Relaxed structures from a DFT study of these cases:
- the reaction Zn* + Cl* + H(Me2amd)(g) → Zn(Me2amd)* + HCl(g) (Me2amd = N,N'-dimethylacetamidinate) at a top Zn atom (originally bonded to 4 Cl) on δ-ZnCl2(100)
- the reaction Zn(Me2amd)* + Cl* → Zn vacancy + ZnCl(Me2amd)(g) (Me2amd = N,N'-dimethylacetamidinate) at a top Zn atom (originally bonded to 4 Cl) on δ-ZnCl2(100)
- the reaction Zn* + 2 Cl* → Zn vacancy + ZnCl2(g) at a top Zn atom (originally bonded to 4 Cl) on δ-ZnCl2(100)
- the reaction Zn* + 2 Cl* + H(Me2amd)(g) → Zn vacancy + ZnCl(Me2amd)(g) + HCl(g) (Me2amd = N,N'-dimethylacetamidinate) at a top Zn atom (originally bonded to 4 Cl) on δ-ZnCl2(100)
- the vacancy left by removing a top Zn atom (originally bonded to 4 Cl) and 2 Cl on δ-ZnCl2(100)
- the etch reaction ZnCl2(s) + H(Me2amd)(g) → ZnCl(Me2amd)(g) + HCl(g) (Me2amd = N,N'-dimethylacetamidinate) of bulk ZnCl2 (Pna21)
- a top Zn atom (originally bonded to 4 Cl) carrying 1 Me2amd (the surface has 1 Cl fewer; Me2amd = N,N'-dimethylacetamidinate) on δ-ZnCl2(100)

They can include metastable forms and reference structures, such as a clean host or a free molecule. Learned potentials proposed many of the starting structures, and made any amorphous part.

A slab (C4Cl47H9N2Zn24), relaxed in r2SCAN+rVV10 with the first 25 atoms held:
86
Lattice="14.2558 0 0 6.3256 12.7756 0 0 0 30" pbc="T T F"
Cl 6.195 4.799 6
Cl 2.006 2.344 6.452
Cl 12.91 4.214 7.251
Cl 17.442 6.959 7.283
Cl 15.6 10.086 7.442
Zn 5.166 5.854 7.519
Cl 10.482 6.869 7.508
Cl 8.412 10.094 7.647
Cl 7.174 0.684 7.755
Zn 14.795 3.113 7.762
Cl 14.066 0.387 8.644
Zn 17.054 8.763 8.643
Zn 15.07 12.024 8.582
Zn 12.102 5.801 8.713
Zn 9.831 8.683 8.748
Cl 10.554 0.621 8.873
Cl 4.771 3.65 9.021
Cl 8.427 3.988 9.052
Cl 6.236 7.026 9.148
Cl 18.858 10.069 9.106
Zn 7.963 11.846 9.054
Zn 6.776 2.445 9.185
Cl 13.71 7.322 9.242
Cl 11.514 10.148 9.256
Cl 3.399 0.429 9.473
Zn 18.573 12.205 9.763
Cl 15.337 3.488 9.918
Zn 3.11 2.542 10.233
Zn 7.902 5.886 10.189
Zn 13.221 9.236 10.446
Cl 11.567 4.433 10.452
Cl 16.626 7.701 10.639
Cl 14.676 11.03 10.59
Cl 9.344 7.577 10.685
Cl 7.544 10.648 10.948
Cl 6.299 1.3 11.088
Cl 18.716 12.617 12.002
Cl 7.08 5.172 12.199
Cl 14.622 5.615 12.33
Cl 5.502 8.457 12.31
Cl 9.402 2.335 12.351
Cl 3.621 3.13 12.38
Zn 12.482 4.939 12.465
Cl 10.847 11.453 12.534
Zn 17.523 8.213 12.651
Cl 13.313 8.989 12.737
Zn 8.605 11.365 12.816
Zn 7.318 1.719 13.063
Cl 1.209 0.517 13.305
Cl 11.003 6.388 13.366
Cl 16.468 10.032 13.494
Cl 12.689 3.116 13.812
Zn 18.049 11.577 13.931
Cl 13.888 12.465 14.017
Zn 2.77 1.964 14.141
Cl 17.483 6.58 14.238
Zn 10.575 2.46 14.275
Zn 6.442 8.734 14.33
Cl 8.538 9.611 14.281
Zn 7.622 4.904 14.402
Zn 15.447 5.557 14.442
Zn 12.273 7.957 14.473
Zn 11.795 11.631 14.581
Cl 6.343 3.017 14.656
Cl 10.867 0.447 15.304
Cl 5.283 10.476 15.299
Cl 4.06 0.635 15.443
Cl 15.951 3.552 15.419
Cl 9.502 4.118 15.476
Cl 6.789 6.758 15.482
H 9.805 7.175 15.63
Cl 13.95 6.764 15.653
N 11.23 8.663 15.94
N 12.189 10.742 16.251
C 10.306 7.657 16.466
H 13.224 12.519 16.636
C 11.62 9.647 16.743
H 10.815 6.874 17.039
H 9.528 8.107 17.085
C 12.806 11.683 17.191
H 13.63 11.216 17.738
H 12.087 12.085 17.91
C 11.431 9.536 18.232
H 11.119 8.543 18.535
H 10.692 10.263 18.578
H 12.366 9.77 18.738

A slab (C4Cl47H9N2Zn24), relaxed in r2SCAN+rVV10 with the first 25 atoms held:
86
Lattice="14.2558 0 0 6.3256 12.7756 0 0 0 30" pbc="T T F"
Cl 6.195 4.799 6
Cl 2.006 2.344 6.452
Cl 12.91 4.214 7.251
Cl 17.442 6.959 7.283
Cl 15.6 10.086 7.442
Zn 5.166 5.854 7.519
Cl 10.482 6.869 7.508
Cl 8.412 10.094 7.647
Cl 7.174 0.684 7.755
Zn 14.795 3.113 7.762
Cl 14.066 0.387 8.644
Zn 17.054 8.763 8.643
Zn 15.07 12.024 8.582
Zn 12.102 5.801 8.713
Zn 9.831 8.683 8.748
Cl 10.554 0.621 8.873
Cl 4.771 3.65 9.021
Cl 8.427 3.988 9.052
Cl 6.236 7.026 9.148
Cl 18.858 10.069 9.106
Zn 7.963 11.846 9.054
Zn 6.776 2.445 9.185
Cl 13.71 7.322 9.242
Cl 11.514 10.148 9.256
Cl 3.399 0.429 9.473
Zn 18.57 12.204 9.762
Cl 15.326 3.505 9.909
Zn 3.092 2.542 10.194
Zn 7.944 5.915 10.158
Zn 13.221 9.23 10.442
Cl 11.483 4.474 10.466
Cl 16.594 7.712 10.638
Cl 14.658 11.044 10.601
Cl 9.39 7.594 10.688
Cl 7.594 10.693 10.972
Cl 6.308 1.348 11.143
Cl 18.719 12.618 11.999
Cl 7.245 5.306 12.236
Cl 14.511 5.584 12.295
Cl 5.465 8.474 12.281
Cl 3.517 3.094 12.372
Cl 9.279 2.287 12.474
Zn 12.369 4.905 12.501
Zn 17.494 8.22 12.645
Cl 13.205 8.803 12.655
Zn 8.713 11.374 12.817
Cl 10.906 11.793 12.92
Zn 7.122 1.918 13.188
Cl 1.173 0.374 13.547
Cl 10.897 6.311 13.544
Cl 16.466 10.037 13.536
Cl 12.585 3.062 13.804
Zn 18.083 11.571 13.932
Cl 8.648 9.427 14.015
Zn 2.609 2.019 14.146
Cl 17.458 6.531 14.176
Zn 15.446 5.491 14.349
Zn 6.498 8.744 14.256
Zn 10.49 2.41 14.368
Zn 7.691 5.041 14.474
Cl 6.131 3.395 14.605
Zn 12.381 7.658 14.564
Cl 7.27 0.179 14.655
H 13.551 10.46 14.829
Cl 5.408 10.517 15.238
Zn 11.481 12.161 15.176
Cl 10.867 0.383 15.345
Cl 15.723 3.523 15.406
Cl 9.425 4.04 15.61
Cl 6.853 6.881 15.555
Cl 13.957 6.454 15.739
Cl 3.971 1.264 15.774
N 12.206 9.109 15.791
C 13.4 9.942 15.776
H 14.268 9.294 15.917
H 10.236 7.607 16.255
C 11.081 9.573 16.318
N 10.872 10.87 16.504
H 13.378 10.671 16.588
H 9.067 8.857 16.715
C 10.103 8.541 16.8
H 8.8 11.273 16.818
C 9.752 11.266 17.361
H 9.924 12.27 17.739
H 10.313 8.329 17.853
H 9.66 10.599 18.218

A slab (C4Cl47H9N2Zn24), relaxed in r2SCAN+rVV10 with the first 25 atoms held:
86
Lattice="14.2558 0 0 6.3256 12.7756 0 0 0 30" pbc="T T F"
Cl 6.195 4.799 6
Cl 2.006 2.344 6.452
Cl 12.91 4.214 7.251
Cl 17.442 6.959 7.283
Cl 15.6 10.086 7.442
Zn 5.166 5.854 7.519
Cl 10.482 6.869 7.508
Cl 8.412 10.094 7.647
Cl 7.174 0.684 7.755
Zn 14.795 3.113 7.762
Cl 14.066 0.387 8.644
Zn 17.054 8.763 8.643
Zn 15.07 12.024 8.582
Zn 12.102 5.801 8.713
Zn 9.831 8.683 8.748
Cl 10.554 0.621 8.873
Cl 4.771 3.65 9.021
Cl 8.427 3.988 9.052
Cl 6.236 7.026 9.148
Cl 18.858 10.069 9.106
Zn 7.963 11.846 9.054
Zn 6.776 2.445 9.185
Cl 13.71 7.322 9.242
Cl 11.514 10.148 9.256
Cl 3.399 0.429 9.473
Zn 18.566 12.201 9.76
Cl 15.381 3.54 9.915
Zn 7.9 5.884 10.194
Zn 3.119 2.527 10.297
Zn 13.267 9.261 10.358
Cl 11.49 4.564 10.536
Cl 16.635 7.671 10.622
Cl 14.732 11.033 10.584
Cl 9.366 7.55 10.698
Cl 7.577 10.565 10.896
Cl 6.325 1.263 11.072
Cl 18.569 12.515 12.028
Cl 7.046 5.129 12.185
Cl 5.491 8.502 12.309
Cl 9.367 2.25 12.362
Cl 14.489 5.739 12.352
Cl 3.667 3.013 12.47
Zn 12.345 5.073 12.577
Zn 17.519 8.2 12.631
Cl 13.177 9.085 12.611
Cl 10.683 11.819 12.625
Cl 1.08 0.757 12.685
Zn 8.442 11.52 12.758
Zn 7.297 1.612 13.085
Cl 16.353 9.931 13.514
Cl 10.983 6.516 13.694
Cl 12.602 3.168 13.809
Zn 17.906 11.494 13.968
Zn 2.574 1.837 14.1
Cl 13.831 12.358 14.074
Cl 3.266 6.526 14.168
Zn 10.524 2.426 14.286
Zn 6.401 8.759 14.346
Zn 7.561 4.862 14.388
Zn 15.434 5.637 14.407
Cl 8.373 9.892 14.357
Zn 12.468 8.051 14.492
Cl 6.291 2.943 14.648
Zn 11.64 11.891 14.672
H 0.552 0.44 15.247
Cl 10.829 0.42 15.331
Cl 15.812 3.622 15.331
Cl 6.857 6.782 15.447
Cl 19.337 10.356 15.377
Cl 9.421 4.058 15.482
N 2.614 0.578 15.599
Cl 14.079 6.97 15.701
Cl 11.7 9.784 15.73
N 4.845 0.309 16.129
C 1.242 0.383 16.088
C 3.591 0.488 16.513
H 7.449 12.168 16.532
H 6.871 0.533 16.555
H 0.934 1.14 16.815
C 5.929 0.481 17.098
H 5.825 1.412 17.658
H 12.32 12.42 17.801
C 3.229 0.563 17.969
H 2.694 1.492 18.179
H 8.874 12.521 18.214
H 4.092 0.492 18.621

A slab (C4Cl47H9N2Zn24), relaxed in r2SCAN+rVV10 with the first 25 atoms held:
86
Lattice="14.2558 0 0 6.3256 12.7756 0 0 0 30" pbc="T T F"
Cl 6.195 4.799 6
Cl 2.006 2.344 6.452
Cl 12.91 4.214 7.251
Cl 17.442 6.959 7.283
Cl 15.6 10.086 7.442
Zn 5.166 5.854 7.519
Cl 10.482 6.869 7.508
Cl 8.412 10.094 7.647
Cl 7.174 0.684 7.755
Zn 14.795 3.113 7.762
Cl 14.066 0.387 8.644
Zn 17.054 8.763 8.643
Zn 15.07 12.024 8.582
Zn 12.102 5.801 8.713
Zn 9.831 8.683 8.748
Cl 10.554 0.621 8.873
Cl 4.771 3.65 9.021
Cl 8.427 3.988 9.052
Cl 6.236 7.026 9.148
Cl 18.858 10.069 9.106
Zn 7.963 11.846 9.054
Zn 6.776 2.445 9.185
Cl 13.71 7.322 9.242
Cl 11.514 10.148 9.256
Cl 3.399 0.429 9.473
Zn 18.575 12.208 9.764
Cl 15.336 3.498 9.909
Zn 3.104 2.541 10.222
Zn 7.92 5.898 10.178
Zn 13.253 9.263 10.399
Cl 11.48 4.565 10.532
Cl 16.593 7.713 10.638
Cl 14.668 11.087 10.597
Cl 9.354 7.593 10.69
Cl 7.489 10.658 10.932
Cl 6.295 1.315 11.129
Cl 18.771 12.658 11.993
Cl 7.169 5.189 12.212
Cl 14.585 5.566 12.322
Cl 5.451 8.385 12.275
Cl 3.54 3.089 12.394
Cl 9.339 2.112 12.455
Zn 12.393 5.068 12.555
Cl 13.558 8.853 12.614
Cl 10.867 11.489 12.6
Zn 17.471 8.222 12.653
Zn 8.649 11.252 12.775
Zn 7.225 1.581 13.192
Cl 1.232 0.315 13.532
Cl 16.539 10.103 13.513
Cl 11.023 6.581 13.575
Cl 12.627 3.165 13.786
Zn 18.184 11.592 13.928
Cl 8.615 9.281 13.967
Zn 2.742 1.915 14.175
Zn 10.567 2.401 14.315
Cl 17.415 6.611 14.267
Zn 6.468 8.612 14.258
Zn 7.668 4.893 14.418
Zn 15.446 5.465 14.406
Cl 13.671 12.448 14.404
Zn 12.535 8.028 14.473
Cl 6.327 3.078 14.659
Zn 11.546 11.522 14.816
Cl 5.456 10.447 15.23
Cl 10.998 0.413 15.355
Cl 15.877 3.493 15.426
Cl 9.545 4.112 15.484
Cl 6.814 6.729 15.527
Cl 4.133 0.853 15.555
N 12.325 9.604 15.63
Cl 13.911 6.56 15.691
H 14.419 9.799 15.721
N 10.409 10.582 16.248
H 8.507 11.408 16.323
C 11.183 9.581 16.45
C 13.576 9.775 16.411
H 10.176 7.786 16.932
H 13.554 10.728 16.948
C 9.139 10.758 16.925
H 13.745 8.967 17.128
H 8.624 9.809 17.083
C 10.912 8.456 17.392
H 11.812 7.877 17.591
H 9.296 11.247 17.891
H 10.487 8.808 18.332

A molecule (C4ClH9N2Zn), relaxed in r2SCAN+rVV10:
17
C4ClH9N2Zn
Zn -1.537 1.695 -0.028
Cl -2.947 3.245 -0.059
N -0.71 0.226 1.024
C -0.682 -0.508 2.264
C 0.071 -0.078 -0.008
C 1.068 -1.189 0.035
N -0.136 0.716 -1.052
C 0.596 0.616 -2.291
H -1.352 -0.027 2.974
H -1.018 -1.546 2.146
H 0.317 -0.53 2.715
H 1.836 -0.968 0.779
H 1.548 -1.346 -0.927
H 0.583 -2.116 0.347
H 0.449 -0.349 -2.79
H 0.24 1.389 -2.969
H 1.673 0.768 -2.158
